Relaxed structures: Pna21 ZnSiN2(010) on I4/mmm Ba4Sb2O(001)

1 cell of ZnSiN2(010) on 1 of Ba4Sb2O(001), with [100] along [010]; the film is strained by +4.6% and +0.4% in the plane and −1.3% along its normal. The learned potential PET-MAD placed the film on the substrate, for up to three pairs of terminations. DFT then relaxed up to 6 Å on each side of the interface, with the rest of the substrate held and the rest of the film rigid, and the same atoms of each slab alone.

The interface (12 Ba, 24 N, 3 O, 6 Sb, 12 Si and 12 Zn atoms), relaxed in r2SCAN+rVV10:
69
Lattice="5.2513 0 0 0 5.2513 0 0 0 57.6" pbc="T T F"
Ba 0 0.003 7.077
Sb 2.627 2.626 7.644
O 0.005 0.003 9.713
Ba 2.623 0 10.061
Ba 0.003 2.629 10.064
Sb 2.626 2.626 12.698
Ba 0 0 13.298
Ba 2.626 2.626 16.198
Sb 0 0 16.797
Ba 2.626 0 19.306
Ba 0 2.626 19.306
O 2.626 2.626 19.306
Sb 0 0 21.814
Ba 2.626 2.626 22.414
Ba 0 0 25.313
Sb 2.626 2.626 25.913
O 5.22 5.232 28.093
Ba 2.604 0.008 28.335
Ba 0.021 2.61 28.348
Sb 2.704 2.608 30.853
Ba 4.926 5.054 31.615
N 2.739 5.183 33.321
Si 2.527 3.505 33.44
N 0.909 2.923 33.649
Zn 1.262 1.021 33.829
N 3.558 2.885 34.77
Zn 3.532 0.793 34.958
Si 5.219 3.411 35.005
N 0.096 5.197 35.169
N 0.632 2.563 36.4
Zn 2.527 3.417 36.517
Si 0.744 0.786 36.573
N 2.422 0.286 36.699
N 5.034 0.277 37.94
Si 3.36 0.79 38.091
Zn 5.147 3.421 38.089
N 3.268 2.568 38.239
N 2.691 5.193 39.465
Zn 0.802 0.793 39.63
Si 2.601 3.413 39.622
N 0.924 2.911 39.782
N 3.55 2.91 41.012
Zn 3.428 0.792 41.164
Si 5.226 3.413 41.173
N 0.066 5.193 41.328
N 0.652 2.567 42.545
Si 0.734 0.788 42.703
Zn 2.527 3.417 42.715
N 2.408 0.283 42.869
N 5.033 0.284 44.09
Zn 5.153 3.419 44.243
Si 3.358 0.787 44.255
N 3.277 2.567 44.415
N 2.691 5.193 45.631
Zn 0.809 0.799 45.785
Si 2.604 3.412 45.79
N 0.926 2.913 45.938
N 3.547 2.915 47.182
Zn 3.456 0.804 47.283
Si 5.228 3.416 47.325
N 0.087 5.201 47.48
N 0.642 2.573 48.712
Si 0.74 0.799 48.887
Zn 2.468 3.442 48.96
N 2.399 0.265 49.066
Si 3.532 1.035 50.102
N 5.022 0.254 50.221
Zn 4.904 3.57 50.259
N 3.297 2.591 50.544

The strained slab of Pna21 ZnSiN2(010) alone (24 N, 12 Si and 12 Zn atoms), relaxed in r2SCAN+rVV10:
48
Lattice="5.2513 0 0 0 5.2513 0 0 0 30.24" pbc="T T F"
N 2.668 5.222 6.515
Zn 1.046 0.934 6.79
N 0.953 2.879 6.836
Si 2.443 3.659 6.939
N 3.571 2.89 7.985
Zn 3.499 0.818 8.095
Si 5.231 3.424 8.165
N 0.071 5.196 8.347
N 0.63 2.573 9.575
Si 0.74 0.79 9.729
Zn 2.506 3.428 9.772
N 2.418 0.288 9.878
N 5.038 0.284 11.116
Si 3.361 0.786 11.267
Zn 5.15 3.427 11.266
N 3.274 2.566 11.429
N 2.692 5.194 12.648
Zn 0.804 0.793 12.813
Si 2.602 3.414 12.805
N 0.926 2.912 12.965
N 3.552 2.911 14.195
Zn 3.43 0.792 14.347
Si 5.227 3.414 14.356
N 0.068 5.193 14.511
N 0.653 2.567 15.728
Si 0.735 0.788 15.887
Zn 2.529 3.418 15.898
N 2.409 0.284 16.052
N 5.035 0.284 17.273
Si 3.36 0.787 17.438
Zn 5.155 3.419 17.426
N 3.279 2.567 17.598
N 2.692 5.194 18.814
Zn 0.811 0.799 18.968
Si 2.606 3.412 18.973
N 0.928 2.913 19.121
N 3.549 2.916 20.366
Zn 3.458 0.804 20.466
Si 5.229 3.416 20.508
N 0.088 5.202 20.663
N 0.644 2.574 21.895
Si 0.741 0.799 22.07
Zn 2.47 3.442 22.143
N 2.401 0.266 22.249
Si 3.534 1.036 23.285
N 5.024 0.254 23.404
Zn 4.905 3.571 23.442
N 3.299 2.591 23.727

The interface (12 Ba, 24 N, 3 O, 6 Sb, 12 Si and 12 Zn atoms), relaxed in r2SCAN+rVV10:
69
Lattice="5.2513 0 0 0 5.2513 0 0 0 57.6" pbc="T T F"
Ba 0 0.003 6.817
Sb 2.627 2.626 7.384
O 0.005 0.003 9.453
Ba 2.623 0 9.801
Ba 0.003 2.629 9.804
Sb 2.626 2.626 12.439
Ba 0 0 13.038
Ba 2.626 2.626 15.938
Sb 0 0 16.537
Ba 2.626 0 19.046
Ba 0 2.626 19.046
O 2.626 2.626 19.046
Sb 0 0 21.554
Ba 2.626 2.626 22.154
Ba 0 0 25.053
Sb 2.626 2.626 25.653
O 5.216 0.009 27.776
Ba 2.593 0 28.054
Ba 0 2.633 28.082
Sb 2.638 2.61 30.577
Ba 4.816 0.091 31.588
Zn 2.734 2.892 33.188
N 3.049 4.832 33.561
N 1.195 1.812 33.938
Si 1.659 0.219 34.165
N 0.6 4.476 35.063
Zn 4.054 0.146 35.255
Si 0.483 2.69 35.254
N 4.09 2.211 35.418
N 1.457 2.232 36.661
Si 3.146 2.727 36.778
Zn 1.356 0.13 36.88
N 3.222 4.513 36.956
N 3.796 1.885 38.186
Si 3.881 0.111 38.336
Zn 0.424 2.732 38.351
N 0.304 4.847 38.507
N 2.932 4.851 39.727
Si 1.257 0.103 39.892
Zn 3.052 2.735 39.88
N 1.176 1.883 40.052
N 0.589 4.51 41.268
Zn 3.952 0.109 41.433
Si 0.5 2.73 41.425
N 4.074 2.228 41.585
N 1.449 2.227 42.815
Zn 1.327 0.108 42.967
Si 3.125 2.729 42.976
N 3.216 4.509 43.132
N 3.802 1.883 44.348
Si 3.884 0.104 44.507
Zn 0.426 2.734 44.518
N 0.307 4.851 44.672
N 2.932 4.851 45.893
Zn 3.05 2.737 46.035
Si 1.257 0.102 46.063
N 1.175 1.881 46.21
N 0.593 4.511 47.442
Zn 3.967 0.111 47.551
Si 0.506 2.731 47.581
N 4.071 2.237 47.724
N 1.453 2.216 48.982
Si 3.12 2.7 49.144
Zn 1.379 0.116 49.222
N 3.187 4.485 49.322
Si 4.187 0.178 50.347
N 3.869 1.826 50.439
Zn 0.297 2.889 50.558
N 0.358 4.773 50.849

The strained slab of Pna21 ZnSiN2(010) alone (24 N, 12 Si and 12 Zn atoms), relaxed in r2SCAN+rVV10:
48
Lattice="5.2513 0 0 0 5.2513 0 0 0 30.72" pbc="T T F"
N 2.958 4.798 6.708
Zn 2.906 2.91 7.001
N 1.218 1.846 7.115
Si 1.529 0.196 7.196
N 0.531 4.501 8.233
Zn 3.974 0.143 8.339
Si 0.465 2.717 8.408
N 4.049 2.228 8.577
N 1.416 2.255 9.83
Zn 1.311 0.132 10.002
Si 3.1 2.748 9.976
N 3.186 4.525 10.12
N 3.774 1.898 11.347
Si 3.853 0.12 11.493
Zn 0.397 2.758 11.522
N 0.277 4.867 11.666
N 2.905 4.87 12.888
Zn 3.025 2.754 13.041
Si 1.231 0.121 13.053
N 1.149 1.901 13.213
N 0.563 4.528 14.429
Zn 3.925 0.128 14.594
Si 0.473 2.748 14.586
N 4.047 2.246 14.746
N 1.422 2.245 15.976
Zn 1.3 0.127 16.128
Si 3.098 2.748 16.137
N 3.189 4.528 16.292
N 3.775 1.901 17.509
Si 3.857 0.123 17.667
Zn 0.399 2.752 17.679
N 0.28 4.869 17.832
N 2.905 4.87 19.054
Si 1.23 0.12 19.224
Zn 3.023 2.756 19.195
N 1.148 1.9 19.371
N 0.566 4.529 20.602
Zn 3.94 0.13 20.711
Si 0.479 2.749 20.742
N 4.044 2.255 20.885
N 1.426 2.234 22.143
Si 3.093 2.718 22.305
Zn 1.352 0.135 22.383
N 3.16 4.503 22.482
Si 4.16 0.197 23.508
N 3.842 1.844 23.6
Zn 0.271 2.908 23.719
N 0.331 4.791 24.01
